Relaxed surfaces of NiBe3 (Pm-3m)

Miller indices refer to the conventional cell with roughly a = 3.2 Å. A slab's termination, or an adsorbate's site, needn't be the most stable one. Unless it was free, the lattice is the bulk crystal's, which may come from another functional.

A (111) slab (12 Be and 4 Ni atoms), relaxed in RPBE:
16
Lattice="4.6212 0 0 2.3106 4.0021 0 0 0 19.6398" pbc="T T F"
Be 2.311 0.049 6.914
Be 1.198 1.976 6.914
Be 3.423 1.976 6.914
Ni 0 0 7.175
Ni 4.621 2.668 8.708
Be 1.178 0.68 8.935
Be 3.443 0.68 8.935
Be 2.311 2.642 8.935
Be 4.621 1.36 10.705
Be 3.489 3.322 10.705
Be 5.754 3.322 10.705
Ni 2.311 1.334 10.931
Ni 0 0 12.465
Be 3.508 2.026 12.726
Be 5.734 2.026 12.726
Be 4.621 3.953 12.726

A (111) slab with H added as an adsorbate (36 Be, 1 H and 12 Ni atoms), relaxed in RPBE with the first 24 atoms held:
49
Lattice="6.9318 4.0021 0 0 8.0041 0 0 0 19.6398" pbc="T T F"
Be 1.198 1.976 5.664
Be 3.423 1.976 5.664
Be 0 4.051 5.664
Be 4.621 4.051 5.664
Be 1.113 5.979 5.664
Be 3.508 5.979 5.664
Be 5.734 5.979 5.664
Be 2.311 8.053 5.664
Be 5.819 9.981 5.664
Ni 0 0 5.925
Ni 2.311 4.002 5.925
Ni 4.621 8.004 5.925
Ni 0 2.668 7.458
Ni 4.621 2.668 7.458
Ni 2.311 6.67 7.458
Be 1.178 0.68 7.685
Be 2.311 2.642 7.685
Be 1.133 4.682 7.685
Be 3.489 4.682 7.685
Be 5.754 4.682 7.685
Be 0 6.644 7.685
Be 4.621 6.644 7.685
Be 3.443 8.684 7.685
Be 5.799 8.684 7.685
Be 3.497 3.321 9.441
Be 2.314 5.37 9.441
Be 1.183 7.317 9.441
Be 3.435 7.323 9.441
Be 4.618 9.372 9.441
Be 5.749 11.319 9.441
Be 0 1.375 9.461
Be 1.12 3.314 9.461
Be 5.812 7.317 9.461
Ni 0 5.344 9.703
Ni 4.614 5.332 9.703
Ni 2.318 9.334 9.703
Ni 2.345 4.022 11.187
Ni 0 7.964 11.187
Ni 4.587 8.024 11.187
Be 1.113 2.025 11.465
Be 3.509 2.038 11.485
Be 4.631 3.946 11.485
Be 0 3.953 11.465
Be 1.209 6.022 11.485
Be 3.423 6.04 11.485
Be 5.819 6.027 11.465
Be 2.301 7.948 11.485
Be 5.723 10.024 11.485
H 0 2.668 12.35

A (111) slab with H added as an adsorbate (36 Be, 1 H and 12 Ni atoms), relaxed in RPBE with the first 24 atoms held:
49
Lattice="6.9318 4.0021 0 0 8.0041 0 0 0 19.6398" pbc="T T F"
Be 1.198 1.976 5.664
Be 3.423 1.976 5.664
Be 0 4.051 5.664
Be 4.621 4.051 5.664
Be 1.113 5.979 5.664
Be 3.508 5.979 5.664
Be 5.734 5.979 5.664
Be 2.311 8.053 5.664
Be 5.819 9.981 5.664
Ni 0 0 5.925
Ni 2.311 4.002 5.925
Ni 4.621 8.004 5.925
Ni 0 2.668 7.458
Ni 4.621 2.668 7.458
Ni 2.311 6.67 7.458
Be 1.178 0.68 7.685
Be 2.311 2.642 7.685
Be 1.133 4.682 7.685
Be 3.489 4.682 7.685
Be 5.754 4.682 7.685
Be 0 6.644 7.685
Be 4.621 6.644 7.685
Be 3.443 8.684 7.685
Be 5.799 8.684 7.685
Be 0 1.359 9.431
Be 3.492 3.326 9.445
Be 2.311 5.371 9.444
Be 3.44 7.328 9.445
Be 4.62 9.374 9.444
Be 1.13 3.306 9.466
Be 5.77 3.333 9.475
Be 1.162 7.335 9.475
Be 5.802 7.308 9.466
Ni 0 5.32 9.619
Ni 2.305 1.335 9.686
Ni 4.627 5.337 9.686
Ni 2.316 4.027 11.208
Ni 4.615 8.029 11.208
Ni 0 0.062 11.269
Be 0 4.03 11.438
Be 1.186 6.047 11.435
Be 5.746 10.049 11.435
Be 3.512 2.038 11.462
Be 1.121 2.082 11.472
Be 4.602 3.955 11.45
Be 3.419 6.04 11.462
Be 5.811 6.084 11.472
Be 2.33 7.957 11.45
H 0 1.346 12.347

A (111) slab with H added as an adsorbate (36 Be, 1 H and 12 Ni atoms), relaxed in RPBE with the first 24 atoms held:
49
Lattice="6.9318 4.0021 0 0 8.0041 0 0 0 19.6398" pbc="T T F"
Be 1.198 1.976 5.664
Be 3.423 1.976 5.664
Be 0 4.051 5.664
Be 4.621 4.051 5.664
Be 1.113 5.979 5.664
Be 3.508 5.979 5.664
Be 5.734 5.979 5.664
Be 2.311 8.053 5.664
Be 5.819 9.981 5.664
Ni 0 0 5.925
Ni 2.311 4.002 5.925
Ni 4.621 8.004 5.925
Ni 0 2.668 7.458
Ni 4.621 2.668 7.458
Ni 2.311 6.67 7.458
Be 1.178 0.68 7.685
Be 2.311 2.642 7.685
Be 1.133 4.682 7.685
Be 3.489 4.682 7.685
Be 5.754 4.682 7.685
Be 0 6.644 7.685
Be 4.621 6.644 7.685
Be 3.443 8.684 7.685
Be 5.799 8.684 7.685
Be 0 1.365 9.442
Be 3.493 3.32 9.442
Be 3.439 7.322 9.442
Be 1.129 3.329 9.472
Be 2.303 5.362 9.472
Be 1.173 7.318 9.472
Be 5.802 7.331 9.472
Be 4.629 9.364 9.472
Be 5.758 11.32 9.472
Ni 0 5.336 9.579
Ni 2.311 1.334 9.672
Ni 4.621 5.336 9.672
Ni 0 0.051 11.206
Ni 2.355 3.977 11.206
Ni 4.577 7.979 11.206
Be 1.116 2.054 11.461
Be 4.647 3.942 11.461
Be 0 4.025 11.521
Be 1.135 5.992 11.521
Be 3.401 6.011 11.461
Be 5.816 6.056 11.461
Be 2.284 7.944 11.461
Be 3.531 10.013 11.461
Be 5.796 9.994 11.521
H 0 5.336 12.432
